Relaxed surfaces of Ni3GaB2 (C2/m)

Miller indices refer to the conventional cell with roughly a = 9.6 Å, b = 2.9 Å, c = 8.2 Å, beta = 101.3°. A slab's termination, or an adsorbate's site, needn't be the most stable one. Unless it was free, the lattice is the bulk crystal's, which may come from another functional.

A (11-3) slab (20 B, 10 Ga and 30 Ni atoms), relaxed in r2SCAN:
60
Lattice="4.9707 0 0 0.8852 11.2564 0 0 0 22.7298" pbc="T T F"
B 3.339 3.248 7.144
B 0.78 6.462 7.122
Ga 4.531 10.001 7.086
Ni 1.722 4.575 7.219
Ni 4.215 1.408 7.308
Ni 4.14 7.601 7.319
Ga 1.982 10.961 7.287
B 5.085 3.247 7.414
Ni 1.751 2.111 7.536
B 2.473 6.451 7.595
Ni 4.211 5.115 7.662
Ni 1.558 8.32 7.679
B 4.866 8.413 8.946
B 2.528 5.15 8.987
Ga 2.849 0.644 9.182
Ni 3.375 3.276 9.236
Ni 0.807 6.432 9.238
Ni 3.178 9.525 9.258
Ga 0.316 1.517 9.46
Ni 0.867 3.921 9.482
Ni 3.292 7.022 9.61
Ni 5.627 10.236 9.606
B 1.568 8.348 9.733
B 4.21 5.095 9.801
B 1.675 7.056 11.038
B 4.01 10.274 10.956
Ni 2.542 5.15 11.115
Ni 4.905 8.343 11.109
Ni 1.465 0.163 11.196
Ga 2.013 2.582 11.227
Ga 4.455 3.444 11.502
Ni 5.003 5.863 11.534
Ni 3.926 0.877 11.615
Ni 2.448 8.94 11.621
B 5.679 10.227 11.692
B 3.343 7.008 11.774
B 2.259 0.931 12.929
B 0.815 8.935 12.997
Ni 1.727 7.047 13.124
Ni 4.061 10.261 13.12
Ni 0.63 2.105 13.248
Ga 1.182 4.509 13.27
Ni 3.093 2.751 13.493
Ga 3.619 5.382 13.548
Ni 4.176 7.758 13.471
Ni 1.576 10.851 13.492
B 3.94 0.876 13.743
B 2.488 8.87 13.784
Ni 2.258 0.911 15.068
Ni 0.825 8.963 15.05
B 4.88 10.832 15.135
Ni 4.717 3.915 15.194
B 1.383 2.779 15.316
Ni 2.253 4.618 15.421
Ga 5.371 6.322 15.443
Ni 3.214 9.682 15.41
Ni 4.746 1.451 15.51
B 3.129 2.778 15.586
Ga 2.822 7.282 15.644
B 1.603 10.821 15.608

A (11-3) slab with CH3 added as an adsorbate (40 B, 1 C, 20 Ga, 3 H and 60 Ni atoms), relaxed in r2SCAN with the first 60 atoms held:
124
Lattice="9.9413 0 0 0.8852 11.2564 0 0 0 22.7298" pbc="T T F"
Ga 4.531 10.001 5.836
Ga 9.502 10.001 5.836
B 3.339 3.248 5.894
B 8.31 3.248 5.894
B 0.78 6.462 5.872
B 5.75 6.462 5.872
Ni 1.722 4.575 5.969
Ni 6.693 4.575 5.969
Ga 1.982 10.961 6.037
Ga 6.953 10.961 6.037
Ni 4.215 1.408 6.058
Ni 9.186 1.408 6.058
Ni 4.14 7.601 6.069
Ni 9.11 7.601 6.069
B 5.085 3.247 6.164
B 10.056 3.247 6.164
Ni 1.751 2.111 6.286
Ni 6.722 2.111 6.286
B 2.473 6.451 6.345
B 7.444 6.451 6.345
Ni 4.211 5.115 6.412
Ni 9.181 5.115 6.412
Ni 1.558 8.32 6.429
Ni 6.528 8.32 6.429
B 2.528 5.15 7.737
B 7.499 5.15 7.737
B 4.866 8.413 7.696
B 9.836 8.413 7.696
Ga 2.849 0.644 7.932
Ga 7.82 0.644 7.932
Ni 3.375 3.276 7.986
Ni 8.346 3.276 7.986
Ni 0.807 6.432 7.988
Ni 5.778 6.432 7.988
Ni 3.178 9.525 8.008
Ni 8.148 9.525 8.008
Ga 0.316 1.517 8.21
Ga 5.286 1.517 8.21
Ni 0.867 3.921 8.232
Ni 5.838 3.921 8.232
Ni 3.292 7.022 8.36
Ni 8.263 7.022 8.36
Ni 5.627 10.236 8.356
Ni 10.597 10.236 8.356
B 1.568 8.348 8.483
B 6.538 8.348 8.483
B 4.21 5.095 8.551
B 9.18 5.095 8.551
B 4.01 10.274 9.706
B 8.981 10.274 9.706
B 1.675 7.056 9.788
B 6.645 7.056 9.788
Ni 1.465 0.163 9.946
Ni 6.436 0.163 9.946
Ni 2.542 5.15 9.865
Ni 7.513 5.15 9.865
Ni 4.905 8.343 9.859
Ni 9.876 8.343 9.859
Ga 2.013 2.582 9.977
Ga 6.984 2.582 9.977
Ga 4.465 3.44 10.237
Ga 9.426 3.437 10.25
Ni 5.006 5.863 10.279
Ni 9.974 5.859 10.281
Ni 3.924 0.865 10.372
Ni 8.893 0.874 10.361
Ni 2.454 8.943 10.376
Ni 7.419 8.94 10.373
B 3.345 7.008 10.519
B 8.311 7.004 10.516
B 5.673 10.224 10.451
B 10.656 10.234 10.46
B 2.259 0.926 11.68
B 7.233 0.931 11.681
B 0.812 8.934 11.744
B 5.784 8.935 11.749
Ni 1.724 7.047 11.865
Ni 6.691 7.047 11.876
Ni 4.057 10.263 11.917
Ni 9.042 10.258 11.878
Ni 0.64 2.089 11.99
Ni 5.609 2.108 11.998
Ga 1.177 4.503 12.02
Ga 6.159 4.508 12.014
Ni 3.113 2.784 12.194
Ni 4.174 7.752 12.212
Ni 9.126 7.755 12.198
Ni 6.551 10.854 12.24
Ni 8.081 2.742 12.25
Ga 3.621 5.38 12.284
Ga 8.593 5.383 12.293
Ni 1.58 10.829 12.313
B 3.958 0.898 12.482
B 8.915 0.856 12.491
B 2.486 8.871 12.547
B 7.454 8.872 12.539
Ni 7.215 0.927 13.818
Ni 2.289 0.969 13.752
Ni 0.785 8.902 13.767
Ni 5.785 8.976 13.8
Ni 4.718 3.924 13.931
B 4.871 10.846 13.88
B 9.866 10.832 13.881
B 1.377 2.791 14.041
Ni 9.687 3.936 13.951
B 6.352 2.794 14.068
Ni 9.688 1.48 14.23
Ni 2.254 4.628 14.163
Ni 7.221 4.64 14.169
Ga 5.37 6.331 14.189
Ga 10.336 6.33 14.21
Ni 3.173 9.702 14.189
Ni 8.174 9.694 14.16
Ni 4.744 1.461 14.259
B 3.125 2.79 14.309
B 8.091 2.801 14.341
Ga 2.82 7.262 14.343
Ga 7.797 7.298 14.392
B 6.564 10.836 14.359
B 1.482 10.783 14.658
H 3.109 9.976 16.124
C 2.157 10.576 16.103
H 1.553 0.262 16.572
H 1.48 10.024 16.759
